Relaxed crystal structures

LaPS (Pnma), relaxed in r2SCAN:
{"group": "Pnma", "cell": {"a": 5.737, "b": 5.636, "c": 17.341}, "sites": [["La", "4c", 0.0162, 0.25, 0.1374], ["La", "4c", 0.4831, 0.25, 0.8503], ["P", "8d", 0.1878, 0.0498, 0.503], ["S", "4c", 0.0143, 0.25, 0.311], ["S", "4c", 0.4877, 0.25, 0.6801]]}

LiCa2CuP2 (Pnma), relaxed in r2SCAN:
{"group": "Pnma", "cell": {"a": 7.129, "b": 7.664, "c": 8.253}, "sites": [["Ca", "8d", 0.2543, 0.0016, 0.1239], ["Cu", "4c", 0.585, 0.25, 0.129], ["Li", "4c", 0.5831, 0.25, 0.6248], ["P", "4c", 0.9128, 0.25, 0.129], ["P", "4c", 0.9214, 0.25, 0.619]]}

YPTe (Pnma), relaxed in r2SCAN:
{"group": "Pnma", "cell": {"a": 5.775, "b": 5.69, "c": 18.2}, "sites": [["Y", "4c", 0.0151, 0.25, 0.1196], ["Y", "4c", 0.4863, 0.25, 0.8685], ["P", "8d", 0.1912, 0.0487, 0.5035], ["Te", "4c", 0.0141, 0.25, 0.3112], ["Te", "4c", 0.4883, 0.25, 0.6829]]}

ThPS (Imma), relaxed in r2SCAN:
{"group": "Imma", "cell": {"a": 5.607, "b": 5.642, "c": 16.397}, "sites": [["Th", "4e", 0, 0.25, 0.1279], ["Th", "4e", 0, 0.25, 0.638], ["P", "8f", 0.2775, 0, 0], ["S", "4e", 0, 0.25, 0.313], ["S", "4e", 0, 0.25, 0.8191]]}

LiBa2CuP2 (Pnma), relaxed in r2SCAN:
{"group": "Pnma", "cell": {"a": 7.508, "b": 8.974, "c": 8.718}, "sites": [["Ba", "8d", 0.2531, 0.0019, 0.124], ["Cu", "4c", 0.5839, 0.25, 0.1287], ["Li", "4c", 0.5839, 0.25, 0.6246], ["P", "4c", 0.9096, 0.25, 0.1325], ["P", "4c", 0.9242, 0.25, 0.6156]]}

LiCa2AuP2 (Pnma), relaxed in r2SCAN:
{"group": "Pnma", "cell": {"a": 7.36, "b": 7.729, "c": 8.463}, "sites": [["Ca", "8d", 0.255, 0.0025, 0.1235], ["Au", "4c", 0.5857, 0.25, 0.1266], ["Li", "4c", 0.583, 0.25, 0.628], ["P", "4c", 0.9219, 0.25, 0.1173], ["P", "4c", 0.9105, 0.25, 0.6309]]}

LiCa2AgP2 (Pnma), relaxed in r2SCAN:
{"group": "Pnma", "cell": {"a": 7.412, "b": 7.597, "c": 8.556}, "sites": [["Ca", "8d", 0.2506, 0.001, 0.1245], ["Ag", "4c", 0.5826, 0.25, 0.1239], ["Li", "4c", 0.5841, 0.25, 0.6274], ["P", "4c", 0.9222, 0.25, 0.1172], ["P", "4c", 0.9114, 0.25, 0.632]]}
